Relaxed structures: TiN(001) on V2C(111) (ζ-Fe2N structure)

The metal film is strained to fit the substrate, and the learned potential PET-MAD placed it. DFT then relaxed the substrate's upper half and the film's two nearest planes, with the rest of the film rigid.

The substrate's slab alone (24 C and 48 V atoms), relaxed in r2SCAN+rVV10:
72
Lattice="6.7244 0 0 0.6934 13.2645 0 0 0 27.021" pbc="T T F"
V 2.548 0.775 5.5
V 6.256 7.407 5.5
V 5.268 0.414 6.039
V 2.252 7.047 6.039
C 3.93 1.931 6.113
C 2.402 5.074 6.149
C 0.915 8.563 6.113
C 6.111 11.706 6.149
V 4.353 5.203 6.28
V 1.338 11.836 6.28
V 0.477 4.966 6.545
V 4.186 11.598 6.545
C 0.525 3.021 6.844
V 2.511 3.2 6.836
C 4.234 9.653 6.844
V 6.22 9.832 6.836
C 5.784 6.359 6.992
C 2.768 12.991 6.992
V 5.3 2.971 7.198
V 2.284 9.604 7.198
V 0.631 1.109 7.429
V 4.34 7.741 7.429
V 3.469 0.838 7.928
V 0.453 7.47 7.928
V 2.506 5.711 8.219
V 6.215 12.343 8.219
V 5.359 5.434 8.692
V 2.343 12.066 8.692
V 0.711 3.531 8.929
V 4.42 10.163 8.929
C 0.234 0.142 9.151
C 5.45 3.458 9.151
C 3.943 6.774 9.151
C 2.435 10.09 9.151
V 3.465 3.301 9.323
V 7.174 9.933 9.323
V 5.553 1.531 9.662
V 2.566 8.169 9.686
C 2.103 4.691 9.833
C 3.578 1.374 9.887
C 0.594 8.002 9.869
C 5.797 11.303 9.862
V 1.589 1.292 10.132
V 5.335 7.906 10.093
V 0.683 6.015 10.329
V 4.382 12.66 10.341
V 3.528 5.758 10.802
V 7.221 12.366 10.791
V 5.608 3.937 11.132
V 2.548 10.62 11.095
V 1.726 3.729 11.527
V 5.387 10.336 11.591
V 3.716 1.82 11.846
V 0.761 8.471 11.813
C 3.931 11.726 12.024
V 6.483 1.547 12.139
C 0.273 5.048 12.09
V 3.542 8.236 12.203
C 5.527 8.436 12.173
C 1.75 1.853 12.297
V 5.597 6.491 12.395
V 2.512 13.123 12.498
V 1.726 6.237 12.699
V 5.351 12.838 12.798
C 5.105 2.806 12.911
V 3.815 4.359 12.904
C 3.682 6.357 12.891
C 2.121 9.514 12.911
C 7.307 12.953 12.874
V 0.741 11.004 12.979
V 6.896 3.544 13.373
V 3.49 10.683 13.527

The substrate's slab alone (24 C and 48 V atoms), relaxed in r2SCAN+rVV10:
72
Lattice="6.7244 0 0 0.6934 13.2645 0 0 0 27.021" pbc="T T F"
V 2.548 0.775 5.5
V 6.256 7.407 5.5
V 5.268 0.414 6.039
V 2.252 7.047 6.039
C 3.93 1.931 6.113
C 2.402 5.074 6.149
C 0.915 8.563 6.113
C 6.111 11.706 6.149
V 4.353 5.203 6.28
V 1.338 11.836 6.28
V 0.477 4.966 6.545
V 4.186 11.598 6.545
C 0.525 3.021 6.844
V 2.511 3.2 6.836
C 4.234 9.653 6.844
V 6.22 9.832 6.836
C 5.784 6.359 6.992
C 2.768 12.991 6.992
V 5.3 2.971 7.198
V 2.284 9.604 7.198
V 0.631 1.109 7.429
V 4.34 7.741 7.429
V 3.469 0.838 7.928
V 0.453 7.47 7.928
V 2.506 5.711 8.219
V 6.215 12.343 8.219
V 5.359 5.434 8.692
V 2.343 12.066 8.692
V 0.711 3.531 8.929
V 4.42 10.163 8.929
C 0.234 0.142 9.151
C 5.45 3.458 9.151
C 3.943 6.774 9.151
C 2.435 10.09 9.151
V 3.465 3.301 9.323
V 7.174 9.933 9.323
V 5.577 1.538 9.69
V 2.562 8.17 9.69
C 3.603 1.375 9.874
C 2.1 4.676 9.863
C 0.588 8.007 9.874
C 5.809 11.309 9.863
V 1.615 1.29 10.08
V 5.324 7.922 10.08
V 0.682 6.026 10.328
V 4.391 12.658 10.328
V 3.525 5.752 10.801
V 7.233 12.384 10.801
V 5.581 3.99 11.092
V 2.566 10.623 11.092
V 1.695 3.717 11.59
V 5.404 10.349 11.59
V 3.751 1.855 11.822
V 0.736 8.487 11.822
C 6.977 5.101 12.026
C 3.962 11.734 12.026
V 6.539 1.627 12.181
C 1.8 1.806 12.172
V 3.524 8.259 12.181
C 5.508 8.438 12.172
V 5.558 6.494 12.466
V 2.542 13.126 12.466
V 1.682 6.257 12.743
V 5.391 12.889 12.743
C 5.122 2.895 12.907
C 3.633 6.386 12.87
C 2.107 9.527 12.907
C 7.342 13.019 12.87
V 3.783 4.413 12.973
V 0.768 11.046 12.973
V 6.51 4.047 13.516
V 3.495 10.679 13.516

The strained film alone (40 N and 40 Ti atoms), relaxed in r2SCAN+rVV10:
80
Lattice="6.7244 0 0 0.6934 13.2645 0 0 0 27.021" pbc="T T F"
N 2.852 1.111 15.743
N 5.611 2.437 15.743
N 1.646 3.764 15.743
N 4.405 5.09 15.743
N 0.44 6.417 15.743
N 3.199 7.743 15.743
N 5.958 9.069 15.743
N 1.993 10.396 15.743
N 4.752 11.722 15.743
N 0.786 13.049 15.743
Ti 4.835 0.447 15.898
Ti 0.87 1.774 15.898
Ti 3.629 3.1 15.898
Ti 6.388 4.427 15.898
Ti 2.423 5.753 15.898
Ti 5.182 7.08 15.898
Ti 1.216 8.406 15.898
Ti 3.975 9.733 15.898
Ti 6.735 11.059 15.898
Ti 2.769 12.386 15.898
N 4.835 0.448 17.889
Ti 2.852 1.111 17.905
N 0.87 1.774 17.889
Ti 5.612 2.438 17.905
N 3.629 3.101 17.889
Ti 1.646 3.764 17.905
N 6.388 4.427 17.889
Ti 4.405 5.09 17.905
N 2.423 5.753 17.889
Ti 0.44 6.417 17.905
N 5.182 7.08 17.889
Ti 3.199 7.743 17.905
N 1.216 8.406 17.889
Ti 5.958 9.07 17.905
N 3.976 9.733 17.889
Ti 1.993 10.396 17.905
N 6.735 11.059 17.889
Ti 4.752 11.723 17.905
N 2.769 12.386 17.889
Ti 0.787 13.049 17.905
Ti 4.834 0.447 20.016
N 2.851 1.11 20.016
Ti 0.869 1.773 20.016
N 5.61 2.436 20.016
Ti 3.628 3.1 20.016
N 1.645 3.763 20.016
Ti 6.387 4.426 20.016
N 4.404 5.089 20.016
Ti 2.421 5.753 20.016
N 0.439 6.416 20.016
Ti 5.181 7.079 20.016
N 3.198 7.742 20.016
Ti 1.215 8.405 20.016
N 5.957 9.069 20.016
Ti 3.974 9.732 20.016
N 1.992 10.395 20.016
Ti 6.734 11.058 20.016
N 4.751 11.722 20.016
Ti 2.768 12.385 20.016
N 0.786 13.048 20.016
N 4.834 0.447 22.129
Ti 2.851 1.11 22.129
N 0.869 1.773 22.129
Ti 5.61 2.436 22.129
N 3.628 3.1 22.129
Ti 1.645 3.763 22.129
N 6.387 4.426 22.129
Ti 4.404 5.089 22.129
N 2.421 5.753 22.129
Ti 0.439 6.416 22.129
N 5.181 7.079 22.129
Ti 3.198 7.742 22.129
N 1.215 8.405 22.129
Ti 5.957 9.069 22.129
N 3.974 9.732 22.129
Ti 1.992 10.395 22.129
N 6.734 11.058 22.129
Ti 4.751 11.722 22.129
N 2.768 12.385 22.129
Ti 0.786 13.048 22.129
